Relaxed surfaces of NaSe2Nb4Ta12W5 (P4/mmm)

Miller indices refer to the conventional cell with roughly a = 3.3 Å, c = 39.3 Å. A slab's termination, or an adsorbate's site, needn't be the most stable one. Unless it was free, the lattice is the bulk crystal's, which may come from another functional.

A (001) slab (2 Na, 8 Nb, 4 Se, 24 Ta and 10 W atoms), relaxed in r2SCAN:
48
Lattice="4.6446 0 0 0 4.6446 0 0 0 54.2869" pbc="T T F"
Na 0 0 7.597
Se 2.322 0 9.544
Se 0 2.322 9.544
Nb 0 0 10.896
Nb 2.322 2.322 10.871
Ta 2.322 0 12.588
Ta 0 2.322 12.588
Nb 0 0 14.164
Nb 2.322 2.322 14.162
Ta 2.322 0 15.875
Ta 0 2.322 15.875
W 0 0 17.465
W 2.322 2.322 17.466
Ta 2.322 0 19.007
Ta 0 2.322 19.007
Ta 0 0 20.739
Ta 2.322 2.322 20.74
W 2.322 0 22.298
W 0 2.322 22.298
Ta 0 0 23.85
Ta 2.322 2.322 23.85
Ta 2.322 0 25.587
Ta 0 2.322 25.587
W 0 0 27.144
W 2.322 2.322 27.143
Ta 2.322 0 28.7
Ta 0 2.322 28.7
Ta 0 0 30.437
Ta 2.322 2.322 30.437
W 2.322 0 31.989
W 0 2.322 31.989
Ta 0 0 33.547
Ta 2.322 2.322 33.548
Ta 2.322 0 35.28
Ta 0 2.322 35.28
W 0 0 36.821
W 2.322 2.322 36.822
Ta 2.322 0 38.412
Ta 0 2.322 38.412
Nb 0 0 40.125
Nb 2.322 2.322 40.123
Ta 2.322 0 41.699
Ta 0 2.322 41.699
Nb 0 0 43.416
Nb 2.322 2.322 43.391
Se 2.322 0 44.743
Se 0 2.322 44.743
Na 2.322 2.322 46.69

A (110) slab (5 Na, 20 Nb, 10 Se, 60 Ta and 25 W atoms), relaxed in r2SCAN:
120
Lattice="4.6446 0 0 0 39.3869 0 0 0 24.1892" pbc="T T F"
Na 0 0 6.791
Se 2.322 2.603 6.892
Se 2.322 36.784 6.892
Ta 2.322 5.322 7.458
Nb 0 6.77 7.518
Nb 0 32.617 7.518
Ta 2.322 34.065 7.458
Nb 0 3.703 7.564
Ta 2.322 8.526 7.614
W 0 10.058 7.605
Ta 2.322 11.551 7.59
Ta 0 13.328 7.597
W 2.322 14.856 7.593
Ta 0 16.38 7.59
Ta 2.322 18.165 7.586
W 0 19.693 7.588
Ta 2.322 21.222 7.586
Ta 0 23.006 7.59
W 2.322 24.531 7.593
Ta 0 26.059 7.597
Ta 2.322 27.836 7.59
W 0 29.329 7.605
Ta 2.322 30.861 7.614
Nb 0 35.684 7.564
Na 2.322 0 9.457
Se 0 1.956 9.622
Nb 2.322 3.385 9.607
Nb 2.322 36.002 9.607
Se 0 37.431 9.622
Ta 0 5.129 9.79
Nb 2.322 6.734 9.808
Ta 0 8.4 9.823
W 2.322 10.008 9.824
Ta 0 11.57 9.822
Ta 2.322 13.277 9.815
W 0 14.85 9.807
Ta 2.322 16.415 9.806
Ta 0 18.126 9.805
W 2.322 19.693 9.803
Ta 0 21.261 9.805
Ta 2.322 22.972 9.806
W 0 24.537 9.807
Ta 2.322 26.11 9.815
Ta 0 27.817 9.822
W 2.322 29.379 9.824
Ta 0 30.987 9.823
Nb 2.322 32.653 9.808
Ta 0 34.258 9.79
Na 0 0 12.095
Se 2.322 2.143 12.095
Nb 0 3.37 12.095
Ta 2.322 5.03 12.095
Nb 0 6.629 12.095
Ta 2.322 8.369 12.095
W 0 9.982 12.095
Ta 2.322 11.545 12.095
Ta 0 13.275 12.095
W 2.322 14.846 12.095
Ta 0 16.409 12.095
Ta 2.322 18.132 12.095
W 0 19.693 12.095
Ta 2.322 21.255 12.095
Ta 0 22.978 12.095
W 2.322 24.541 12.095
Ta 0 26.112 12.095
Ta 2.322 27.841 12.095
W 0 29.405 12.095
Ta 2.322 31.018 12.095
Nb 0 32.758 12.095
Ta 2.322 34.357 12.095
Nb 0 36.017 12.095
Se 2.322 37.244 12.095
Ta 0 5.129 14.4
Nb 2.322 6.734 14.381
Ta 0 8.4 14.366
W 2.322 10.008 14.365
Ta 0 11.57 14.367
Ta 2.322 13.277 14.374
W 0 14.85 14.382
Ta 2.322 16.415 14.383
Ta 0 18.126 14.385
W 2.322 19.693 14.387
Ta 0 21.261 14.385
Ta 2.322 22.972 14.383
W 0 24.537 14.382
Ta 2.322 26.11 14.374
Ta 0 27.817 14.367
W 2.322 29.379 14.365
Ta 0 30.987 14.366
Nb 2.322 32.653 14.381
Ta 0 34.258 14.4
Se 0 1.956 14.567
Nb 2.322 3.385 14.582
Nb 2.322 36.002 14.582
Se 0 37.431 14.567
Na 2.322 0 14.733
Nb 0 3.703 16.626
Ta 2.322 8.526 16.576
W 0 10.058 16.584
Ta 2.322 11.551 16.599
Ta 0 13.328 16.592
W 2.322 14.856 16.596
Ta 0 16.38 16.6
Ta 2.322 18.165 16.603
W 0 19.693 16.601
Ta 2.322 21.222 16.603
Ta 0 23.006 16.6
W 2.322 24.531 16.596
Ta 0 26.059 16.592
Ta 2.322 27.836 16.599
W 0 29.329 16.584
Ta 2.322 30.861 16.576
Nb 0 35.684 16.626
Ta 2.322 5.322 16.732
Nb 0 6.77 16.672
Nb 0 32.617 16.672
Ta 2.322 34.065 16.732
Se 2.322 2.603 17.297
Se 2.322 36.784 17.297
Na 0 0 17.398

A (112) slab (5 Na, 20 Nb, 10 Se, 60 Ta and 25 W atoms), relaxed in r2SCAN with the first 50 atoms held:
120
Lattice="4.6446 0 0 0 39.6598 0 0 0 28.2489" pbc="T T F"
W 0 19.014 11.818
Na 2.322 38.844 11.818
Ta 2.322 20.558 12
Se 0 1.258 12.063
Nb 2.322 2.602 12.221
Ta 0 22.279 12.203
Ta 0 4.294 12.421
W 2.322 23.821 12.385
Nb 2.322 5.857 12.605
Ta 0 25.366 12.567
Ta 0 7.555 12.805
Ta 2.322 27.086 12.77
W 2.322 9.138 12.992
W 0 28.618 12.951
Ta 2.322 30.201 13.137
Ta 0 10.67 13.173
Nb 0 31.899 13.338
Ta 2.322 12.39 13.375
Ta 2.322 33.462 13.522
W 0 13.935 13.558
Ta 2.322 15.477 13.739
Nb 0 35.154 13.721
Ta 0 17.198 13.942
Se 2.322 36.498 13.88
W 2.322 18.742 14.124
Na 0 38.572 14.124
Ta 0 20.286 14.307
Se 2.322 0.986 14.369
Nb 0 2.33 14.528
Ta 2.322 22.007 14.51
Ta 2.322 4.022 14.727
W 0 23.549 14.691
Nb 0 5.585 14.911
Ta 2.322 25.094 14.874
Ta 2.322 7.283 15.112
Ta 0 26.814 15.076
W 0 8.866 15.298
W 2.322 28.346 15.257
Ta 0 29.929 15.444
Ta 2.322 10.398 15.479
Nb 2.322 31.627 15.644
Ta 0 12.118 15.682
Ta 0 33.19 15.828
W 2.322 13.663 15.864
Ta 0 15.205 16.046
Nb 2.322 34.882 16.028
Ta 2.322 16.926 16.249
Se 0 36.226 16.186
W 0 18.47 16.431
Na 2.322 38.3 16.431
Se 0 2.638 6.961
Nb 2.322 3.511 7.787
Ta 0 5.158 7.862
Nb 2.322 6.573 8.052
Ta 0 8.28 8.346
Na 0 0.041 8.365
W 2.322 9.786 8.524
Ta 0 11.263 8.679
Ta 2.322 12.99 8.899
W 0 14.5 9.079
Ta 2.322 16.01 9.249
Ta 0 17.754 9.444
Se 2.322 1.461 9.613
W 2.322 19.269 9.621
Nb 0 2.945 9.836
Ta 0 20.792 9.796
Ta 2.322 22.553 10.007
Ta 2.322 4.673 10.143
W 0 24.071 10.181
Nb 0 6.244 10.355
Ta 2.322 25.59 10.365
Ta 2.322 7.876 10.549
Ta 0 27.354 10.564
W 0 9.458 10.732
W 2.322 28.847 10.746
Ta 2.322 10.995 10.918
Ta 0 30.37 10.939
Se 0 36.308 11.038
Ta 0 12.67 11.112
Nb 2.322 32.123 11.057
Ta 0 33.565 11.185
W 2.322 14.225 11.283
Ta 0 15.772 11.467
Nb 2.322 35.158 11.497
Ta 2.322 17.462 11.661
Ta 2.322 20.022 16.588
Nb 2.322 2.327 16.752
Ta 0 21.712 16.782
W 2.322 23.259 16.966
Ta 0 3.919 17.064
Ta 0 24.815 17.137
Se 0 1.176 17.211
Nb 2.322 5.361 17.192
Ta 0 7.115 17.31
Ta 2.322 26.489 17.331
W 2.322 8.637 17.503
W 0 28.027 17.517
Ta 0 10.13 17.685
Ta 2.322 29.608 17.7
Ta 2.322 11.894 17.884
Nb 0 31.24 17.894
W 0 13.413 18.068
Ta 2.322 32.811 18.106
Ta 2.322 14.931 18.242
Nb 0 34.539 18.413
Ta 0 16.692 18.453
W 2.322 18.216 18.628
Se 2.322 36.023 18.636
Ta 0 19.73 18.805
Ta 2.322 21.474 19
W 0 22.984 19.17
Ta 2.322 24.494 19.35
Ta 0 26.222 19.57
W 2.322 27.698 19.725
Ta 0 29.204 19.903
Na 0 37.443 19.884
Nb 2.322 30.911 20.197
Ta 0 32.326 20.387
Nb 2.322 33.973 20.462
Se 0 34.846 21.288

A (111) slab (5 Na, 20 Nb, 10 Se, 60 Ta and 25 W atoms), relaxed in r2SCAN with the first 44 atoms held:
120
Lattice="4.6446 0 0 2.3223 39.4553 0 0 0 26.3685" pbc="T T F"
W 2.322 24.218 11.089
Ta 4.645 25.771 11.181
Ta 2.322 27.5 11.283
W 4.645 29.04 11.374
Ta 2.322 30.631 11.468
Nb 4.645 32.338 11.568
Ta 2.322 33.909 11.661
Nb 4.645 35.609 11.761
Se 2.322 36.961 11.841
Na 4.645 39.045 11.964
Se 4.645 1.674 12.087
Nb 2.322 3.026 12.166
Ta 4.645 4.726 12.267
Nb 2.322 6.298 12.359
Ta 4.645 8.004 12.46
W 2.322 9.595 12.554
Ta 4.645 11.135 12.644
Ta 2.322 12.864 12.746
W 4.645 14.418 12.838
Ta 2.322 15.967 12.929
Ta 4.645 17.697 13.031
W 2.322 19.249 13.123
Ta 4.645 20.801 13.214
Ta 2.322 22.531 13.316
W 4.645 24.081 13.408
Ta 2.322 25.634 13.499
Ta 4.645 27.364 13.601
W 2.322 28.903 13.692
Ta 4.645 30.494 13.786
Nb 2.322 32.201 13.886
Ta 4.645 33.772 13.979
Nb 2.322 35.473 14.079
Se 4.645 36.824 14.159
Na 2.322 38.909 14.282
Se 2.322 1.537 14.405
Nb 4.645 2.889 14.485
Ta 2.322 4.589 14.585
Nb 4.645 6.161 14.677
Ta 2.322 7.868 14.778
W 4.645 9.458 14.872
Ta 2.322 10.998 14.963
Ta 4.645 12.728 15.065
W 2.322 14.281 15.156
Ta 4.645 15.83 15.248
Se 4.643 2.698 6.928
Nb 2.321 3.634 7.646
Ta 4.644 5.28 7.659
Nb 2.322 6.717 7.778
Ta 4.644 8.443 7.973
W 2.322 9.96 8.061
Ta 4.646 11.45 8.131
Ta 2.323 13.199 8.246
W 4.644 14.719 8.338
Ta 2.323 16.238 8.422
Ta 4.646 17.998 8.524
W 2.323 19.519 8.617
Na 2.321 39.293 8.578
Ta 4.645 21.043 8.699
Ta 2.323 22.809 8.799
W 4.645 24.33 8.883
Ta 2.322 25.861 8.969
Se 4.645 36.601 9.008
Ta 4.645 27.641 9.067
W 2.322 29.144 9.162
Ta 4.645 30.68 9.266
Nb 2.323 32.433 9.28
Ta 4.645 33.89 9.323
Se 2.323 1.793 9.636
Nb 2.322 35.513 9.551
Nb 4.645 3.193 9.755
Ta 2.322 4.935 9.956
Nb 4.645 6.53 10.086
Ta 2.322 8.179 10.188
W 4.645 9.773 10.28
Ta 2.322 11.323 10.374
Ta 4.645 13.009 10.47
W 2.322 14.573 10.551
Ta 4.645 16.13 10.647
Ta 2.323 17.829 10.747
W 4.645 19.391 10.832
Ta 2.323 20.951 10.925
Ta 4.645 22.655 11.019
Ta 2.322 17.544 15.325
W 4.644 19.105 15.416
Ta 2.322 20.668 15.501
Ta 4.644 22.369 15.599
W 2.322 23.926 15.696
Ta 4.644 25.491 15.778
Ta 2.322 27.177 15.872
W 4.645 28.726 15.967
Ta 2.322 30.319 16.055
Nb 4.644 31.963 16.146
Ta 2.322 33.551 16.233
Nb 4.645 35.368 16.566
Nb 2.322 3.04 16.713
Se 2.322 37.038 16.74
Na 4.644 39.038 16.846
Ta 4.644 4.643 16.93
Nb 2.321 6.083 16.972
Ta 4.644 7.834 16.986
W 2.322 9.363 17.089
Se 4.644 1.926 17.241
Ta 4.645 10.863 17.182
Ta 2.322 12.633 17.277
W 4.644 14.16 17.371
Ta 2.322 15.686 17.452
Ta 4.644 17.455 17.553
W 2.322 18.977 17.631
Ta 4.644 20.499 17.722
Ta 2.322 22.261 17.825
W 4.645 23.778 17.909
Ta 2.322 25.3 18.001
Ta 4.644 27.053 18.119
W 2.323 28.535 18.182
Ta 4.645 30.065 18.264
Nb 2.322 31.804 18.448
Nb 2.324 34.855 18.454
Ta 4.645 33.23 18.553
Se 4.647 35.86 19.362
Na 2.325 37.75 19.633

A (113) slab (5 Na, 20 Nb, 10 Se, 60 Ta and 25 W atoms), relaxed in r2SCAN with the first 71 atoms held:
120
Lattice="4.6446 0 0 2.3223 39.9983 0 0 0 30.1803" pbc="T T F"
Ta 4.645 12.285 11.689
Ta 4.645 26.992 11.932
Se 4.645 0.842 12.024
W 2.322 13.817 11.96
Ta 4.645 15.346 12.231
W 2.322 28.511 12.201
Nb 2.322 2.176 12.259
Ta 2.322 17.052 12.533
Ta 4.645 30.08 12.479
Ta 4.645 3.853 12.556
Nb 2.322 5.403 12.83
W 4.645 18.583 12.803
Nb 2.322 31.764 12.776
Ta 4.645 7.087 13.128
Ta 2.322 20.114 13.074
Ta 4.645 33.314 13.051
Nb 2.322 34.991 13.347
W 2.322 8.656 13.406
Ta 4.645 21.821 13.376
W 2.322 23.349 13.646
Se 4.645 36.324 13.583
Ta 4.645 10.175 13.674
Ta 4.645 24.882 13.917
Na 2.322 38.38 13.947
Ta 2.322 11.881 13.976
W 4.645 13.413 14.247
Ta 2.322 26.588 14.219
Se 2.322 0.438 14.31
Nb 4.645 1.771 14.546
Ta 2.322 14.941 14.517
W 4.645 28.106 14.488
Ta 2.322 3.448 14.843
Ta 4.645 16.648 14.819
Ta 2.322 29.676 14.765
Nb 4.645 4.999 15.117
W 2.322 18.179 15.09
Nb 4.645 31.359 15.063
Ta 2.322 32.909 15.337
Ta 2.322 6.682 15.415
Ta 4.645 19.71 15.361
Nb 4.645 34.587 15.634
W 4.645 8.251 15.693
Ta 2.322 21.417 15.663
W 4.645 22.945 15.933
Se 2.322 35.92 15.87
Ta 2.322 9.77 15.961
Ta 2.322 24.477 16.204
Na 4.645 37.976 16.234
Ta 4.645 11.476 16.263
W 2.322 13.008 16.534
Ta 4.645 26.183 16.506
Se 4.645 0.033 16.597
Nb 2.322 1.367 16.833
Ta 4.645 14.537 16.804
W 2.322 27.702 16.775
Ta 4.645 3.044 17.13
Ta 2.322 16.243 17.106
Ta 4.645 29.271 17.052
Nb 2.322 30.955 17.35
Nb 2.322 4.594 17.404
W 4.645 17.774 17.377
Ta 2.322 19.305 17.648
Ta 4.645 32.505 17.624
Ta 4.645 6.278 17.702
Ta 4.645 21.012 17.95
Nb 2.322 34.182 17.921
W 2.322 7.847 17.979
Ta 4.645 9.366 18.248
W 2.322 22.54 18.22
Se 4.645 35.515 18.157
Ta 4.645 24.073 18.491
Se 4.645 2.544 6.984
Nb 2.322 3.372 7.863
Ta 4.645 4.997 8.045
Na 2.322 39.901 8.156
Nb 2.322 6.392 8.317
Ta 4.645 8.066 8.713
W 2.322 9.555 8.973
Ta 4.645 11.016 9.195
Ta 2.322 12.726 9.51
Se 2.322 1.244 9.576
W 4.645 14.225 9.775
Nb 4.645 2.663 9.895
Ta 2.322 15.727 10.047
Ta 2.322 4.362 10.299
Ta 4.645 17.468 10.355
Nb 4.645 5.917 10.605
W 2.322 18.974 10.619
Ta 2.322 7.532 10.897
Ta 4.645 20.482 10.892
W 4.645 9.103 11.164
Ta 2.322 22.232 11.199
Na 4.645 38.69 11.342
Ta 2.322 10.624 11.431
W 4.645 23.74 11.456
Ta 2.322 25.256 11.72
Ta 2.322 11.103 18.461
W 4.645 12.617 18.725
Ta 2.322 25.731 18.748
Na 2.322 37.476 18.907
Ta 2.322 14.126 18.981
W 4.645 27.253 19.015
Ta 4.645 15.877 19.289
Ta 2.322 28.818 19.284
W 2.322 17.385 19.561
Nb 4.645 30.44 19.583
Ta 4.645 18.89 19.825
Ta 2.322 31.998 19.941
Ta 2.322 20.631 20.133
Nb 4.645 33.658 20.261
W 4.645 22.133 20.407
Se 2.322 34.881 20.605
Ta 2.322 23.63 20.671
Ta 4.645 25.334 20.985
W 2.322 26.799 21.208
Ta 4.645 28.282 21.471
Nb 2.322 29.925 21.884
Ta 4.645 31.33 22.174
Nb 2.322 32.959 22.444
Se 4.645 33.685 23.308

A (113) slab (5 Na, 20 Nb, 10 Se, 60 Ta and 25 W atoms), relaxed in r2SCAN with the first 51 atoms held:
120
Lattice="4.6446 0 0 2.3223 39.9983 0 0 0 27.8935" pbc="T T F"
Ta 2.322 25.286 11.631
Ta 4.645 12.285 11.689
Na 4.645 38.785 11.66
Ta 4.645 26.992 11.932
Se 4.645 0.842 12.024
W 2.322 13.817 11.96
Ta 4.645 15.346 12.231
W 2.322 28.511 12.201
Nb 2.322 2.176 12.259
Ta 2.322 17.052 12.533
Ta 4.645 30.08 12.479
Ta 4.645 3.853 12.556
Nb 2.322 5.403 12.83
W 4.645 18.583 12.803
Nb 2.322 31.764 12.776
Ta 4.645 7.087 13.128
Ta 2.322 20.114 13.074
Ta 4.645 33.314 13.051
Nb 2.322 34.991 13.347
W 2.322 8.656 13.406
Ta 4.645 21.821 13.376
W 2.322 23.349 13.646
Se 4.645 36.324 13.583
Ta 4.645 10.175 13.674
Ta 4.645 24.882 13.917
Na 2.322 38.38 13.947
Ta 2.322 11.881 13.976
W 4.645 13.413 14.247
Ta 2.322 26.588 14.219
Se 2.322 0.438 14.31
Nb 4.645 1.771 14.546
Ta 2.322 14.941 14.517
W 4.645 28.106 14.488
Ta 2.322 3.448 14.843
Ta 4.645 16.648 14.819
Ta 2.322 29.676 14.765
Nb 4.645 4.999 15.117
W 2.322 18.179 15.09
Nb 4.645 31.359 15.063
Ta 2.322 32.909 15.337
Ta 2.322 6.682 15.415
Ta 4.645 19.71 15.361
Nb 4.645 34.587 15.634
W 4.645 8.251 15.693
Ta 2.322 21.417 15.663
W 4.645 22.945 15.933
Se 2.322 35.92 15.87
Ta 2.322 9.77 15.961
Ta 2.322 24.477 16.204
Na 4.645 37.976 16.234
Ta 4.645 11.476 16.263
Se 4.645 2.5 7.012
Nb 2.322 3.322 7.889
Ta 4.645 4.963 8.056
Nb 2.322 6.367 8.326
Na 2.322 39.818 8.274
Ta 4.645 8.049 8.716
W 2.322 9.542 8.974
Ta 4.645 22.696 9.075
Ta 4.645 11.008 9.202
W 2.322 24.213 9.231
Ta 4.645 25.645 9.444
Ta 2.322 12.728 9.516
Se 2.322 1.164 9.588
Ta 2.322 27.416 9.745
W 4.645 14.232 9.775
Nb 4.645 2.645 9.895
Ta 2.322 15.732 10.046
W 4.645 28.879 10.016
Ta 2.322 4.356 10.305
Ta 4.645 17.451 10.332
Ta 2.322 30.383 10.293
Nb 4.645 32.135 10.518
Nb 4.645 5.911 10.607
W 2.322 18.941 10.588
Ta 2.322 33.563 10.73
Se 2.322 36.314 10.735
Ta 2.322 7.53 10.893
Ta 4.645 20.45 10.865
Ta 2.322 22.167 11.023
Nb 4.645 35.132 11.13
W 4.645 9.1 11.163
Ta 2.322 10.623 11.431
W 4.645 23.743 11.396
W 2.322 13.011 16.509
Ta 4.645 26.141 16.462
W 2.322 27.666 16.729
Nb 2.322 1.639 16.767
Ta 4.645 14.552 16.773
Ta 4.645 29.235 16.999
Ta 2.322 16.239 17.054
Se 4.645 0.461 17.156
Ta 4.645 3.21 17.172
W 4.645 17.781 17.327
Nb 2.322 30.852 17.287
Nb 2.322 4.639 17.383
Ta 4.645 6.383 17.598
Ta 4.645 32.406 17.588
Ta 2.322 19.355 17.709
W 2.322 7.893 17.879
Ta 4.645 21.071 17.87
Nb 2.322 34.119 17.996
Ta 4.645 9.37 18.146
W 2.322 22.568 18.146
Se 4.645 35.603 18.307
Ta 2.322 11.127 18.443
Ta 4.645 24.054 18.401
W 4.645 12.629 18.704
Ta 2.322 25.753 18.693
W 4.645 27.218 18.92
Ta 2.322 14.11 18.954
Ta 2.322 28.711 19.175
Ta 4.645 15.863 19.265
W 2.322 17.285 19.48
Ta 4.645 18.81 19.649
Nb 4.645 30.395 19.566
Na 2.322 36.938 19.626
Ta 2.322 31.799 19.837
Nb 4.645 33.442 20.002
Se 2.322 34.262 20.881

A (101) slab (4 Na, 16 Nb, 8 Se, 48 Ta and 20 W atoms), relaxed in r2SCAN with the first 36 atoms held:
96
Lattice="3.2842 0 0 0 39.5236 0 0 0 27.8347" pbc="T T F"
Ta 1.642 27.316 11.528
W 0 9.442 11.685
Ta 1.642 30.441 11.788
Ta 0 12.706 11.957
Ta 1.642 33.714 12.061
Ta 0 15.803 12.215
Se 1.642 36.761 12.315
W 0 19.08 12.489
Se 1.642 1.398 12.662
Ta 0 22.356 12.762
Ta 1.642 4.445 12.916
Ta 0 25.453 13.02
Ta 1.642 7.718 13.189
W 0 28.717 13.292
Ta 1.642 10.843 13.45
Nb 0 32.009 13.567
W 1.642 14.12 13.723
Nb 0 35.275 13.839
Ta 1.642 17.394 13.996
Na 0 38.705 14.125
Ta 1.642 20.492 14.254
Nb 0 2.611 14.411
W 1.642 23.766 14.527
Nb 0 5.877 14.683
Ta 1.642 27.043 14.8
W 0 9.169 14.958
Ta 1.642 30.169 15.061
Ta 0 12.433 15.23
Ta 1.642 33.441 15.334
Ta 0 15.53 15.488
Se 1.642 36.488 15.588
W 0 18.807 15.761
Se 1.642 1.125 15.935
Ta 0 22.083 16.035
Ta 1.642 4.172 16.189
Ta 0 25.18 16.293
Ta 1.642 17.999 7.633
Na 0 39.146 7.731
Nb 0 3.8 7.804
Ta 1.642 20.902 7.865
Nb 0 6.396 8.046
W 1.642 24.252 8.33
Ta 1.642 27.668 8.41
W 0 9.565 8.729
Ta 1.642 30.639 8.661
Se 1.642 36.842 8.73
Ta 0 13.025 8.89
Ta 0 16.12 8.929
Se 1.642 1.967 9.043
Ta 1.642 33.931 8.993
W 0 19.319 9.25
Ta 0 22.57 9.505
Ta 1.642 4.799 9.659
Ta 0 25.757 9.745
Ta 1.642 7.942 9.935
W 0 29.004 10.007
Ta 1.642 11.118 10.182
Nb 0 32.267 10.279
W 1.642 14.411 10.404
Nb 0 35.604 10.377
Ta 1.642 17.639 10.743
Na 0 38.938 10.835
Ta 1.642 20.78 11.017
Nb 0 2.862 11.063
W 1.642 24.04 11.271
Nb 0 6.181 11.433
Ta 1.642 7.426 16.455
W 0 28.424 16.544
Ta 1.642 10.583 16.683
Nb 0 31.688 16.804
W 1.642 13.842 16.999
Nb 0 35.014 17.172
Ta 1.642 17.069 17.29
Ta 1.642 20.231 17.516
Nb 0 2.284 17.825
W 1.642 23.498 17.829
Nb 0 5.648 17.972
Ta 1.642 26.76 18.072
W 0 8.914 18.229
Ta 1.642 29.919 18.299
Ta 0 12.148 18.435
Ta 1.642 33.043 18.577
W 0 18.489 18.718
Ta 0 15.211 18.85
Na 0 38.377 19.004
Ta 0 21.877 19.136
Ta 1.642 3.969 19.23
Se 1.642 35.818 19.211
Ta 0 24.89 19.404
W 0 28.308 19.524
Se 1.642 1.269 19.596
Ta 1.642 7.32 19.568
Ta 1.642 10.31 19.829
W 1.642 13.506 20.001
Nb 0 31.419 20.209
Nb 0 33.993 20.438

A (105) slab (4 Na, 16 Nb, 8 Se, 48 Ta and 20 W atoms), relaxed in r2SCAN with the first 47 atoms held:
96
Lattice="3.2842 0 0 0 42.673 0 0 0 29.1282" pbc="T T F"
Ta 1.642 5.884 11.745
Nb 0 35.705 11.724
W 1.642 23.276 11.88
Ta 0 11.01 12.103
W 0 28.367 12.223
Se 1.642 41.441 12.336
Ta 1.642 16.11 12.45
Nb 0 3.674 12.603
Ta 1.642 33.501 12.584
Ta 0 21.212 12.798
Ta 1.642 8.779 12.952
Na 0 38.882 13.048
Ta 1.642 26.311 13.145
Ta 0 13.878 13.299
Ta 1.642 1.589 13.513
Nb 0 31.416 13.494
Ta 1.642 18.98 13.647
Se 1.642 36.323 13.761
W 0 6.723 13.874
Ta 0 24.08 13.994
W 1.642 11.814 14.217
Ta 1.642 29.206 14.352
Nb 0 42.058 14.373
W 0 16.913 14.564
Ta 1.642 4.62 14.776
Nb 0 34.441 14.755
W 1.642 22.012 14.911
Ta 0 9.746 15.134
W 0 27.103 15.254
Se 1.642 40.177 15.368
Ta 1.642 14.846 15.481
Nb 0 2.41 15.634
Ta 1.642 32.237 15.616
Ta 0 19.948 15.829
Ta 1.642 7.515 15.983
Na 0 37.618 16.08
Ta 1.642 25.047 16.176
Ta 0 12.615 16.33
Ta 1.642 0.325 16.544
Nb 0 30.152 16.525
Ta 1.642 17.716 16.678
Se 1.642 35.059 16.792
W 0 5.459 16.905
Ta 0 22.816 17.025
W 1.642 10.55 17.249
Ta 1.642 27.942 17.383
Nb 0 40.794 17.404
Ta 1.642 4.234 7.626
W 0 9.29 8.096
Nb 0 2.146 8.299
W 1.642 14.322 8.416
Ta 1.642 7.282 8.713
W 0 19.318 8.762
Ta 0 12.329 9.012
Se 1.642 0.177 9.172
Ta 1.642 17.373 9.339
Nb 0 5.023 9.565
Na 0 39.807 9.917
Ta 1.642 10.078 9.954
Ta 0 22.432 10.016
Ta 0 15.128 10.291
Ta 1.642 2.881 10.425
Ta 1.642 27.607 10.354
Se 1.642 37.326 10.462
Nb 0 32.733 10.619
Ta 1.642 20.201 10.659
W 0 7.989 10.845
Ta 0 25.387 10.997
W 1.642 13.062 11.175
Nb 0 0.616 11.307
Ta 1.642 30.55 11.366
W 0 18.158 11.534
W 0 15.618 17.63
Ta 1.642 3.275 17.764
Nb 0 33.21 17.821
W 1.642 20.759 17.945
Ta 0 8.43 18.141
W 0 25.843 18.281
Nb 0 1.092 18.509
Ta 1.642 13.532 18.491
Ta 1.642 30.947 18.704
Se 1.642 39.171 18.666
Ta 1.642 6.216 18.779
Ta 0 18.711 18.812
Ta 0 11.321 19.131
Ta 1.642 23.762 19.174
Na 0 36.688 19.213
Ta 1.642 16.489 19.48
Nb 0 28.808 19.565
Se 1.642 33.652 19.956
Ta 0 21.525 20.147
Ta 1.642 26.551 20.416
W 1.642 19.573 20.714
Nb 0 31.684 20.83
W 0 24.548 21.036
Ta 1.642 29.596 21.505

A (104) slab (4 Na, 16 Nb, 8 Se, 48 Ta and 20 W atoms), relaxed in r2SCAN with the first 48 atoms held:
96
Lattice="3.2842 0 0 0 41.52 0 0 0 30.3955" pbc="T T F"
Ta 1.642 28.848 12.545
Ta 1.642 8.373 12.641
Ta 0 13.484 12.614
Ta 1.642 18.598 12.589
Ta 0 23.71 12.563
Nb 0 34.098 12.566
Nb 0 3.257 12.665
Se 1.642 39.864 12.757
W 1.642 21.714 13.628
W 0 26.817 13.599
Ta 1.642 31.963 13.585
Ta 1.642 1.244 13.725
W 0 6.39 13.71
W 1.642 11.493 13.681
W 0 16.603 13.655
Na 0 37.363 13.655
Nb 0 29.95 14.644
Se 1.642 34.863 14.552
Ta 0 9.497 14.746
Ta 1.642 14.609 14.72
Ta 0 19.722 14.695
Ta 1.642 24.834 14.669
Nb 0 40.628 14.744
Ta 1.642 4.359 14.764
Ta 0 12.445 15.73
Ta 1.642 17.559 15.704
Ta 0 22.671 15.678
Ta 1.642 27.809 15.661
Nb 0 33.059 15.681
Nb 0 2.218 15.781
Ta 1.642 7.334 15.756
Se 1.642 38.824 15.873
W 1.642 20.675 16.744
W 0 25.777 16.715
Ta 1.642 30.924 16.7
Ta 1.642 0.205 16.84
W 0 5.351 16.826
W 1.642 10.453 16.797
W 0 15.564 16.77
Na 0 36.324 16.77
Se 1.642 33.824 17.667
Ta 1.642 13.57 17.836
Ta 0 18.683 17.81
Ta 1.642 23.795 17.784
Nb 0 28.911 17.76
Ta 1.642 3.32 17.879
Ta 0 8.458 17.862
Nb 0 39.589 17.859
Ta 1.642 3.483 7.675
W 1.642 13.533 7.72
W 0 8.556 7.783
Ta 0 11.602 8.434
Nb 0 1.44 8.48
Ta 1.642 6.584 8.547
Ta 1.642 16.597 8.641
Se 1.642 41.058 9.494
Nb 0 4.39 9.564
Ta 1.642 9.454 9.587
Ta 0 14.487 9.563
Ta 1.642 19.455 9.583
W 0 17.605 10.511
Na 0 38.074 10.473
Ta 1.642 2.309 10.553
W 0 7.427 10.612
W 1.642 12.509 10.57
W 1.642 22.621 10.808
Se 1.642 35.632 11.192
Nb 0 0.115 11.6
Ta 1.642 15.614 11.631
Ta 0 20.706 11.557
Ta 1.642 5.39 11.702
Ta 0 10.525 11.687
Nb 0 31.025 11.685
Ta 1.642 25.9 11.77
Ta 1.642 6.279 18.641
Ta 0 11.391 18.624
Nb 0 1.148 18.739
Ta 1.642 26.779 18.726
Ta 1.642 16.575 18.845
Ta 0 21.655 18.754
Nb 0 32.051 18.821
Se 1.642 38.058 19.233
W 0 14.664 19.591
W 0 24.745 19.815
W 1.642 19.669 19.89
Ta 1.642 29.859 19.873
Na 0 35.622 19.948
Ta 0 17.833 20.826
Ta 1.642 22.745 20.809
Nb 0 27.778 20.868
Se 1.642 32.625 20.93
Ta 0 20.663 21.793
Ta 1.642 25.602 21.922
Nb 0 30.727 21.945
W 0 23.644 22.653
Ta 1.642 28.686 22.76
